Relaxed structures from a DFT study of these cases:
- an O vacancy with added N near the interface of SiO2 on Si3N4
- an O vacancy near the interface of SiO2 on Si3N4

They can include metastable forms and reference structures, such as a clean host or a free molecule. Learned potentials proposed many of the starting structures, and made any amorphous part.

A periodic cell (H11N82O74Si97, charge -3), relaxed in r2SCAN:
264
Lattice="11.3 0 0 0 11.3 0 0.0291 0.0511 25.4063" pbc="T T T"
O 6.294 10.081 0.101
Si 6.871 8.566 0.221
N 1.767 6.426 0.322
Si 3.216 9.659 0.301
O 10.515 10.544 0.3
O 8.994 5.887 0.358
N 10.706 7.826 0.412
Si 9.636 2.209 0.676
O 5.01 5.863 0.75
N 4.189 8.291 0.782
O 11.093 2.907 0.882
N 1.679 9.206 0.883
Si 1.162 1.976 1.03
Si 6.143 4.747 1.076
N 3.784 11.072 1.059
N 8.32 3.063 1.288
Si 3.48 3.809 1.326
Si 5.519 10.857 1.259
Si 10.005 6.586 1.425
N 6.285 0.99 1.561
O 2.561 2.507 1.632
N 5.098 3.46 1.674
N 9.267 0.817 1.791
N 6.643 7.891 1.789
Si 10.636 11.081 1.873
N 11.193 5.471 1.995
Si 1.516 6.096 1.961
Si 7.781 1.55 2.059
N 0.68 0.842 2.177
N 2.717 4.957 2.314
Si 5.042 8.331 2.347
N 7.118 5.238 2.428
Si 1.323 9.115 2.603
Si 5.513 2.098 2.686
Si 8.04 3.846 2.814
N 10.997 9.717 2.834
N 5.226 9.968 2.754
N 9.16 7.086 2.905
Si 3.769 10.916 2.86
Si 7.408 6.889 2.967
H 10.271 9.027 2.993
N 1.514 7.466 3.092
N 7.071 2.489 3.386
H 3.685 6.753 3.439
N 4.337 1.131 3.529
Si 10.984 4.599 3.479
N 2.397 10.114 3.519
N 0.886 3.404 3.706
N 4.418 7.414 3.654
Si 0.7 1.677 3.802
N 9.48 3.839 3.756
Si 2.426 4.217 3.837
H 9.736 1.911 4.12
N 10.45 1.256 4.405
N 11.184 5.979 4.638
Si 9.691 6.732 4.574
N 6.834 7.383 4.561
N 3.633 3.437 4.655
N 1.963 1.112 4.816
Si 1.427 6.814 4.781
Si 3.543 1.808 4.931
N 2.448 5.52 4.864
Si 1.899 10.7 5.116
N 8.474 5.578 5.153
Si 5.242 7.173 5.158
H 7.383 2.475 5.268
Si 9.028 4.023 5.495
N 0.317 10.433 5.669
Si 10.264 0.344 5.795
N 9.274 7.834 5.841
Si 7.795 6.885 5.929
N 8.055 2.721 5.997
N 4.927 5.658 5.968
Si 3.454 4.713 6.1
N 1.872 7.702 6.203
N 3.092 10.176 6.262
N 8.888 10.74 6.295
H 10.957 4.892 6.354
N 4.167 1.55 6.507
N 5.063 8.276 6.529
H 5.546 10.676 6.53
N 10.235 4.24 6.638
Si 3.361 8.539 6.799
Si 9.276 9.143 6.915
Si 4.284 11.217 7.028
N 10.751 0.905 7.299
Si 5.809 5.307 7.422
N 7.021 6.605 7.405
Si 0.353 10.676 7.382
Si 4.356 3.027 7.482
N 2.241 5.192 7.452
Si 7.426 2.527 7.614
N 6.07 3.59 7.658
N 7.68 9.203 7.744
Si 1.835 6.798 7.766
Si 7.919 10.955 7.798
Si 6.318 8.173 7.859
N 6.755 0.948 8.004
N 10.758 9.325 7.961
N 1.619 0.228 8.154
N 0.629 3.165 8.323
Si 10.295 3.794 8.259
N 3.163 7.737 8.334
Si 0.529 1.51 8.453
N 8.932 2.758 8.526
Si 2.03 4.046 8.705
N 4.915 5.596 8.842
N 4.185 11.058 8.755
N 3.37 3.025 8.927
N 0.602 7.015 8.981
N 8.888 11.201 9.188
Si 0.254 8.665 9.328
Si 5.614 0.561 9.425
Si 4.288 7.047 9.456
N 5.601 8.184 9.461
Si 2.574 11.07 9.49
Si 9.383 1.503 9.612
H 5.175 4.929 9.558
N 10.247 4.897 9.569
N 1.688 9.618 9.91
N 11.051 1.291 9.992
H 9.363 4.944 10.055
N 1.711 4.837 10.221
Si 0.27 5.775 10.205
N 6.505 10.628 10.239
N 5.218 1.757 10.444
Si 3.673 2.291 10.521
N 2.33 1.084 10.68
Si 8.047 11.191 10.675
Si 5.854 9.188 10.845
N 10.886 8.743 10.904
N 8.414 1.598 10.997
H 8.789 7.089 11.042
N 3.834 6.546 11.053
Si 0.643 0.92 11.395
Si 2.909 5.061 11.417
Si 1.144 9.306 11.51
N 3.616 3.538 11.794
N 11.16 6.294 11.837
Si 9.972 7.584 11.76
N 4.46 9.243 11.906
O 7.021 8.765 11.951
N 8.707 10.773 12.236
Si 3.746 7.728 12.313
N 0.855 10.746 12.323
N 2.011 8.084 12.434
Si 9.07 1.192 12.496
N 10.746 1.686 12.609
O 2.213 5.489 12.837
O 5.609 4.795 12.936
Si 1.129 6.68 12.945
Si 7.413 9.986 12.997
N 6.098 11.111 13.062
Si 4.537 3.573 13.269
N 9.635 8.185 13.329
Si 4.527 10.399 13.32
H 10.177 9.029 13.501
N 3.232 0.036 13.611
O 8.07 1.651 13.716
O 5.474 2.354 13.713
N 4.642 7.108 13.761
Si 1.693 10.858 13.846
Si 5.991 6.024 13.903
O 7.456 6.791 13.91
Si 6.517 1.186 13.975
Si 0.076 1.941 14.146
O 1.212 3.089 14.164
O 0.786 6.913 14.531
Si 8.421 7.988 14.507
O 0.746 0.586 14.702
O 3.611 3.802 14.659
O 1.34 9.499 14.706
N 7.6 9.485 14.653
N 4.875 9.594 14.907
Si 4.495 7.995 15.234
O 10.275 2.367 15.255
O 6.18 5.222 15.324
Si 2.249 3.302 15.39
Si 1.474 8.092 15.428
O 6.425 0.569 15.506
Si 6.3 10.227 15.604
O 3.006 7.73 15.8
O 9.111 7.78 15.966
O 2.414 1.893 16.244
O 5.554 7.434 16.381
O 1.486 4.348 16.456
Si 6.285 6.021 16.71
Si 10.249 2.036 16.821
O 10.441 5.757 16.833
O 0.792 8.213 16.902
O 8.759 1.549 17.161
Si 9.27 6.796 17.222
O 6.224 9.971 17.241
Si 1.678 0.895 17.327
O 0.069 0.981 17.294
Si 0.189 4.665 17.404
O 7.776 6.149 17.361
O 1.954 10.571 17.474
O 10.575 3.363 17.669
O 5.453 5.137 17.749
Si 1.207 9.247 18.078
O 4.695 2.773 18.337
Si 7.979 1.787 18.537
O 7.287 3.255 18.578
Si 5.856 10.763 18.593
O 4.39 0.141 18.734
O 2.265 1.547 18.711
Si 5.802 3.901 18.701
O 9.664 7.501 18.655
O 11.093 9.711 18.742
O 6.834 0.714 18.752
O 0.602 5.161 18.885
Si 3.83 1.623 19.085
O 2.079 8.4 19.2
Si 9.981 8.836 19.526
O 9.054 1.491 19.708
O 8.568 9.58 19.767
O 6.037 9.833 19.928
O 5.727 4.583 20.165
O 3.829 6.543 20.186
Si 0.737 4.969 20.477
Si 2.5 7.457 20.464
O 3.93 2.099 20.632
O 1.832 3.792 20.683
Si 7.372 9.825 20.846
O 1.321 6.423 20.95
O 10.601 8.717 21.039
Si 4.829 5.586 21.055
Si 8.972 0.971 21.234
O 10.655 4.526 21.27
Si 3.125 3.219 21.469
O 7.672 11.302 21.504
O 10.246 0.043 21.596
O 2.89 8.427 21.715
O 3.974 4.522 21.942
O 5.796 6.504 21.945
O 8.957 2.388 22.032
O 7.278 8.676 21.989
Si 10.838 9.931 22.12
O 1.12 10.231 22.349
Si 10.052 3.526 22.444
O 2.657 2.423 22.771
Si 6.816 7.362 22.853
O 11.291 2.637 22.954
Si 2.18 9.166 22.956
O 8.097 6.44 23.249
O 10.127 9.433 23.476
Si 1.409 2.892 23.656
O 9.36 4.309 23.685
O 1.442 4.574 23.714
O 1.256 8.115 23.779
O 3.661 6.496 23.978
O 3.215 9.779 24.05
Si 8.342 5.333 24.431
N 6.109 7.732 24.36
Si 2.519 5.462 24.57
H 9.518 1.792 24.704
O 1.507 1.824 24.868
O 6.936 4.717 24.998
Si 4.703 7.106 25.104
Si 9.96 9.229 25.072
O 3.334 4.199 25.172
O 8.434 8.848 25.296
Si 1.062 7.95 25.378

A periodic cell (H11N82O74Si97, charge +1), relaxed in r2SCAN:
264
Lattice="11.3 0 0 0 11.3 0 0.0291 0.0511 25.4063" pbc="T T T"
O 6.305 10.155 0.128
Si 6.87 8.633 0.23
N 1.801 6.485 0.332
Si 3.212 9.747 0.301
O 10.504 10.595 0.326
O 9.002 5.908 0.36
N 10.719 7.875 0.419
Si 9.637 2.258 0.688
O 4.991 5.938 0.785
N 4.188 8.38 0.801
O 11.088 2.955 0.943
N 1.675 9.279 0.872
Si 1.157 2.021 1.055
Si 6.125 4.815 1.075
N 3.78 11.16 1.084
N 8.303 3.103 1.279
Si 3.483 3.836 1.313
Si 5.515 10.924 1.274
Si 10.019 6.621 1.397
N 6.272 1.05 1.614
O 2.565 2.543 1.66
N 5.092 3.525 1.718
N 9.272 0.878 1.839
N 6.635 7.973 1.818
Si 10.627 11.13 1.887
N 11.216 5.512 1.984
Si 1.537 6.139 1.952
Si 7.78 1.603 2.073
N 0.684 0.887 2.22
N 2.727 4.97 2.332
N 7.117 5.292 2.422
Si 5.036 8.423 2.36
Si 1.311 9.196 2.57
Si 5.525 2.171 2.719
Si 8.045 3.901 2.79
N 5.212 10.061 2.793
Si 7.409 6.933 2.936
N 9.165 7.11 2.893
H 10.277 9.055 2.945
N 10.989 9.774 2.861
Si 3.765 11.027 2.877
N 1.488 7.546 3.069
N 7.082 2.56 3.412
Si 10.997 4.607 3.429
H 3.651 6.869 3.451
N 2.395 10.184 3.507
N 4.313 1.274 3.63
N 0.899 3.425 3.736
N 9.51 3.836 3.713
N 4.42 7.481 3.676
Si 0.725 1.696 3.831
Si 2.401 4.246 3.848
H 9.724 1.794 4.07
N 10.491 1.28 4.473
Si 9.682 6.707 4.523
N 11.184 5.983 4.629
N 6.852 7.366 4.577
N 2.438 5.672 4.735
Si 1.356 6.917 4.713
N 1.971 1.137 4.915
N 3.442 3.521 5.004
Si 3.538 1.859 5.104
N 8.474 5.531 5.116
Si 5.264 7.191 5.138
Si 1.916 10.709 5.092
H 7.438 2.443 5.206
Si 9.067 3.991 5.436
N 0.358 10.389 5.688
Si 10.322 0.296 5.797
Si 7.817 6.821 5.912
N 9.299 7.76 5.851
N 8.101 2.683 5.956
Si 3.319 4.986 5.965
N 4.886 5.652 6.018
N 1.858 7.699 6.21
N 3.105 10.135 6.229
H 10.909 4.941 6.343
N 8.964 10.662 6.288
H 5.594 10.666 6.395
N 5.085 8.258 6.539
N 10.228 4.245 6.628
N 4.205 1.521 6.684
Si 3.373 8.511 6.776
Si 9.337 9.059 6.902
Si 4.323 11.115 6.951
N 10.783 0.829 7.341
N 2.281 5.173 7.383
Si 5.824 5.249 7.416
N 7.034 6.531 7.388
Si 0.405 10.616 7.39
Si 7.515 2.467 7.547
N 6.105 3.525 7.646
Si 1.825 6.802 7.743
Si 6.36 8.113 7.811
N 7.732 9.139 7.755
Si 8.026 10.873 7.752
N 6.847 0.848 7.918
N 10.803 9.277 7.988
Si 4.708 2.541 8.074
N 1.684 0.175 8.17
Si 10.29 3.763 8.227
N 0.621 3.126 8.293
N 3.177 7.692 8.317
Si 0.587 1.463 8.433
N 8.973 2.679 8.515
Si 1.979 4.053 8.632
N 4.274 10.821 8.688
N 4.92 5.516 8.832
N 3.301 3.087 8.883
N 0.609 6.975 8.989
Si 5.713 0.363 9.218
N 8.932 11.141 9.198
Si 4.309 6.991 9.404
N 5.648 8.101 9.418
Si 0.28 8.629 9.357
Si 2.666 10.942 9.444
Si 9.476 1.435 9.601
N 10.242 4.84 9.566
H 5.291 4.962 9.596
N 5.144 1.85 9.703
N 1.754 9.543 9.928
N 11.168 1.23 10.018
H 9.338 4.933 10.006
N 1.699 4.811 10.169
Si 0.245 5.736 10.199
N 6.517 10.625 10.278
Si 3.62 2.292 10.407
N 2.51 0.964 10.698
Si 5.914 9.102 10.749
Si 8.101 11.155 10.675
N 8.503 1.545 11.001
N 3.851 6.483 11.007
H 8.831 7.14 11.012
N 10.958 8.751 10.975
Si 2.92 5.006 11.336
Si 0.752 0.835 11.423
Si 1.249 9.225 11.532
N 3.671 3.472 11.707
N 11.161 6.269 11.836
Si 9.99 7.587 11.794
N 4.457 9.158 11.772
O 7.015 8.7 11.915
Si 3.745 7.625 12.272
N 8.711 10.712 12.254
N 1.22 10.69 12.387
Si 9.12 1.122 12.514
N 2.05 7.996 12.49
N 10.832 1.481 12.648
O 2.241 5.393 12.78
Si 1.138 6.566 12.949
O 5.573 4.749 12.958
Si 7.425 9.897 12.975
N 6.098 11.072 12.961
Si 4.652 10.234 13.07
Si 4.491 3.542 13.26
N 9.551 8.175 13.359
O 5.385 2.235 13.536
O 8.046 1.603 13.676
N 4.653 7.107 13.717
H 10.213 8.884 13.67
Si 6.497 1.16 13.904
Si 5.976 5.973 13.923
O 7.436 6.719 13.905
Si 1.662 10.568 14.032
Si 0.147 1.812 14.184
O 1.206 3.024 14.193
N 3.436 10.606 14.172
O 0.73 6.734 14.525
Si 8.346 7.925 14.547
O 3.586 3.727 14.64
N 7.356 9.379 14.639
O 0.966 0.518 14.737
O 0.998 9.298 14.743
N 4.612 9.654 14.821
O 10.265 2.131 15.214
Si 4.366 7.915 15.19
O 6.311 0.565 15.422
Si 2.216 3.294 15.449
O 6.083 5.23 15.362
Si 1.304 7.908 15.497
Si 6.179 10.259 15.632
O 2.891 7.701 15.719
O 9.072 7.817 15.983
O 2.377 1.899 16.312
O 5.469 7.484 16.31
O 1.46 4.397 16.432
Si 6.202 6.055 16.743
Si 10.205 1.976 16.818
O 10.376 5.768 16.837
O 0.756 8.09 16.991
O 8.691 1.571 17.132
O 6.005 9.993 17.212
O 0.023 0.928 17.308
O 7.698 6.219 17.338
Si 9.222 6.818 17.26
Si 1.631 0.87 17.397
Si 0.145 4.679 17.403
O 1.91 10.529 17.427
O 10.559 3.349 17.553
O 5.355 5.2 17.775
Si 1.18 9.217 18.117
O 4.582 2.823 18.343
Si 7.903 1.819 18.515
O 7.182 3.275 18.515
O 6.777 0.712 18.649
Si 5.762 10.793 18.628
Si 5.709 3.935 18.719
O 9.612 7.513 18.677
O 11.058 9.697 18.728
O 4.313 0.181 18.766
O 2.185 1.524 18.775
O 0.549 5.136 18.883
Si 3.758 1.664 19.137
O 2.095 8.423 19.21
Si 9.938 8.857 19.554
O 8.975 1.536 19.68
O 8.523 9.603 19.749
O 5.998 9.847 19.919
O 5.69 4.606 20.178
O 3.821 6.571 20.216
Si 0.716 4.992 20.49
Si 2.495 7.482 20.496
O 3.908 2.139 20.667
O 1.832 3.837 20.691
Si 7.34 9.857 20.847
O 1.292 6.459 20.926
Si 4.817 5.617 21.096
O 10.568 8.756 21.053
Si 8.931 1.011 21.217
O 10.637 4.553 21.275
O 7.625 0.047 21.47
Si 3.108 3.264 21.511
O 10.206 0.075 21.559
O 2.876 8.473 21.727
O 8.938 2.422 22.013
O 3.963 4.56 21.987
O 5.797 6.532 21.969
O 7.255 8.719 21.993
Si 10.815 9.984 22.123
O 1.098 10.282 22.341
Si 10.025 3.557 22.448
O 2.628 2.459 22.798
Si 6.808 7.409 22.869
O 11.263 2.678 22.98
Si 2.17 9.234 22.958
O 8.095 6.501 23.27
O 10.113 9.499 23.489
Si 1.38 2.935 23.676
O 9.322 4.332 23.687
O 1.432 4.618 23.742
O 1.258 8.17 23.782
O 3.669 6.552 23.987
O 3.204 9.856 24.054
Si 8.327 5.373 24.43
N 6.104 7.795 24.381
Si 2.532 5.507 24.564
H 9.55 1.813 24.726
O 1.484 1.872 24.898
O 6.913 4.781 25.009
Si 4.695 7.176 25.121
Si 9.958 9.28 25.08
O 3.351 4.243 25.171
O 8.441 8.886 25.338
Si 1.074 8.003 25.375

A periodic cell (H11N82O74Si97, charge +2, net moment 1 μB), relaxed in r2SCAN:
264
Lattice="11.3 0 0 0 11.3 0 0.0291 0.0511 25.4063" pbc="T T T"
O 6.313 10.144 0.127
Si 6.885 8.625 0.217
N 1.813 6.476 0.324
Si 3.215 9.74 0.285
O 10.519 10.588 0.307
O 8.999 5.893 0.377
N 10.731 7.871 0.424
Si 9.655 2.248 0.656
O 4.995 5.945 0.796
N 4.197 8.375 0.799
N 1.682 9.27 0.869
Si 1.16 2.025 1.047
O 11.088 2.96 0.953
Si 6.115 4.81 1.059
N 3.778 11.152 1.081
N 8.307 3.078 1.24
Si 3.485 3.833 1.308
Si 5.51 10.912 1.259
Si 10.031 6.614 1.382
N 6.264 1.04 1.597
O 2.557 2.551 1.68
N 5.093 3.521 1.72
N 9.281 0.868 1.841
N 6.65 7.974 1.828
Si 1.555 6.141 1.939
Si 10.64 11.117 1.857
Si 7.778 1.581 2.033
N 11.23 5.523 1.99
N 0.676 0.895 2.222
N 2.74 4.974 2.335
Si 5.045 8.421 2.341
N 7.118 5.274 2.419
Si 1.317 9.196 2.558
Si 5.527 2.161 2.705
Si 8.044 3.875 2.732
N 5.213 10.055 2.793
Si 7.419 6.912 2.907
N 9.166 7.076 2.921
H 10.282 9.052 2.909
N 10.993 9.775 2.856
Si 3.766 11.022 2.868
N 1.504 7.548 3.068
N 7.097 2.543 3.383
Si 10.999 4.628 3.423
H 3.648 6.886 3.439
N 2.393 10.188 3.506
N 4.315 1.271 3.626
N 9.486 3.89 3.69
N 4.449 7.459 3.665
H 9.707 1.486 3.823
Si 0.711 1.713 3.822
N 0.891 3.447 3.755
Si 2.406 4.254 3.841
N 10.464 1.339 4.475
Si 9.706 6.743 4.546
N 11.193 5.997 4.649
N 6.877 7.244 4.603
N 2.45 5.681 4.737
Si 1.37 6.927 4.703
N 1.957 1.155 4.91
N 3.448 3.526 5.005
Si 3.536 1.856 5.094
Si 5.263 7.121 5.116
Si 1.894 10.726 5.076
H 7.411 2.386 5.178
N 8.558 5.516 5.294
Si 9.058 3.885 5.381
N 0.341 10.395 5.676
Si 10.298 0.306 5.769
N 8.052 2.651 5.941
N 9.286 7.787 5.865
Si 3.299 4.974 5.973
Si 7.83 6.845 5.99
N 4.87 5.668 6.06
N 1.851 7.707 6.208
N 3.09 10.15 6.222
H 10.925 4.903 6.262
N 8.933 10.681 6.276
H 5.556 10.577 6.468
N 10.216 4.245 6.591
N 5.057 8.206 6.552
N 4.204 1.515 6.672
Si 3.317 8.541 6.772
Si 9.335 9.101 6.911
Si 4.29 11.124 6.988
N 10.759 0.865 7.292
N 2.28 5.181 7.378
N 7.017 6.55 7.445
Si 0.381 10.649 7.377
Si 7.464 2.472 7.542
Si 5.807 5.257 7.479
N 6.066 3.538 7.642
Si 1.823 6.801 7.738
N 7.725 9.162 7.758
Si 8.004 10.909 7.761
N 6.801 0.861 7.911
Si 6.396 8.124 7.941
N 10.783 9.301 7.965
Si 4.669 2.539 8.085
N 1.644 0.218 8.161
N 0.562 3.19 8.231
Si 10.232 3.819 8.252
N 3.199 7.697 8.303
Si 0.534 1.505 8.405
N 8.923 2.732 8.492
Si 1.957 4.077 8.641
N 4.223 10.84 8.708
N 3.253 3.081 8.867
N 4.901 5.543 8.874
N 0.609 6.972 8.948
Si 5.673 0.371 9.25
N 8.902 11.191 9.192
Si 0.259 8.628 9.327
N 10.2 4.919 9.549
Si 4.309 7.02 9.478
N 5.635 8.143 9.492
Si 2.608 10.983 9.46
Si 9.408 1.495 9.61
H 5.223 4.959 9.64
N 5.099 1.865 9.699
N 1.731 9.541 9.882
N 11.104 1.328 9.971
H 9.347 4.91 10.092
N 1.691 4.822 10.169
Si 0.245 5.761 10.213
N 6.493 10.643 10.282
Si 3.575 2.309 10.432
N 2.424 1.009 10.677
Si 8.069 11.189 10.692
N 10.922 8.712 10.908
Si 5.879 9.156 10.877
N 8.432 1.597 10.988
N 3.831 6.515 11.042
H 8.801 7.096 11.03
Si 0.648 0.91 11.407
Si 2.914 5.024 11.371
Si 1.193 9.233 11.5
N 3.676 3.493 11.707
N 11.16 6.273 11.831
Si 9.967 7.573 11.787
O 7.06 8.755 11.939
N 4.464 9.197 11.894
N 8.723 10.769 12.237
Si 3.755 7.667 12.339
N 0.957 10.716 12.282
N 2.026 8.023 12.431
Si 9.081 1.19 12.507
N 10.772 1.64 12.599
O 2.211 5.411 12.787
O 5.579 4.78 12.93
Si 1.136 6.612 12.959
Si 7.452 9.954 13.023
N 6.107 11.081 13.017
Si 4.532 3.554 13.275
N 9.611 8.174 13.341
Si 4.609 10.281 13.305
O 5.441 2.273 13.568
H 10.241 8.926 13.609
N 3.201 11.16 13.613
O 8.056 1.646 13.693
N 4.644 7.092 13.757
Si 5.996 5.991 13.927
O 7.445 6.774 13.895
Si 1.579 10.744 13.89
Si 6.513 1.161 13.962
O 1.244 3.023 14.144
Si 0.075 1.92 14.166
O 0.798 6.834 14.531
Si 8.408 7.947 14.546
O 3.605 3.742 14.629
O 0.713 0.526 14.685
O 1.258 9.391 14.685
N 7.561 9.452 14.666
N 4.847 9.593 14.895
O 10.259 2.333 15.235
O 6.165 5.191 15.331
Si 4.484 7.961 15.25
Si 2.245 3.256 15.418
O 6.39 0.554 15.473
Si 1.441 8.005 15.481
Si 6.29 10.219 15.657
O 2.996 7.712 15.787
O 9.128 7.767 15.972
O 2.408 1.824 16.216
O 5.585 7.428 16.336
O 1.485 4.314 16.44
Si 6.294 5.997 16.729
Si 10.223 2.028 16.827
O 10.47 5.761 16.831
O 0.783 8.177 16.932
O 8.727 1.56 17.141
Si 9.288 6.78 17.248
O 0.055 0.971 17.261
O 7.79 6.131 17.334
O 6.154 9.969 17.254
Si 1.661 0.878 17.365
Si 0.195 4.654 17.422
O 1.934 10.551 17.454
O 10.566 3.361 17.645
O 5.431 5.154 17.758
Si 1.196 9.239 18.11
O 4.655 2.796 18.344
Si 7.951 1.801 18.531
O 7.253 3.265 18.556
Si 5.817 10.779 18.631
O 4.354 0.158 18.744
O 6.813 0.715 18.712
O 2.237 1.565 18.718
Si 5.773 3.911 18.721
O 9.659 7.496 18.667
O 11.075 9.707 18.735
O 0.621 5.14 18.891
Si 3.806 1.644 19.11
O 2.088 8.407 19.205
Si 9.964 8.842 19.54
O 9.033 1.511 19.691
O 8.546 9.577 19.765
O 6.016 9.845 19.945
O 5.718 4.595 20.179
O 3.84 6.562 20.209
Si 0.742 4.984 20.495
Si 2.51 7.47 20.479
O 3.918 2.112 20.653
O 1.829 3.806 20.723
Si 7.362 9.848 20.852
O 1.323 6.444 20.953
O 10.597 8.743 21.047
Si 4.832 5.6 21.08
Si 8.957 0.999 21.222
O 10.653 4.554 21.284
Si 3.131 3.238 21.497
O 7.662 11.328 21.493
O 10.235 0.075 21.589
O 2.898 8.461 21.718
O 8.949 2.413 22.025
O 3.976 4.543 21.977
O 5.802 6.511 21.982
O 7.273 8.711 22.011
Si 10.834 9.969 22.107
Si 10.038 3.549 22.438
O 1.113 10.274 22.354
O 2.662 2.447 22.807
Si 6.821 7.395 22.854
Si 2.188 9.22 22.938
O 11.272 2.666 22.987
O 8.109 6.493 23.28
O 10.126 9.469 23.478
Si 1.398 2.921 23.654
O 9.34 4.313 23.705
O 1.441 4.604 23.748
O 1.276 8.156 23.776
O 3.682 6.546 23.985
O 3.218 9.838 24.05
Si 8.339 5.359 24.421
N 6.124 7.779 24.386
Si 2.545 5.497 24.545
H 9.587 1.769 24.709
O 1.494 1.873 24.901
O 6.919 4.774 25.013
Si 4.706 7.171 25.108
Si 9.97 9.27 25.058
O 3.369 4.243 25.172
Si 1.085 7.993 25.36
O 8.461 8.887 25.372
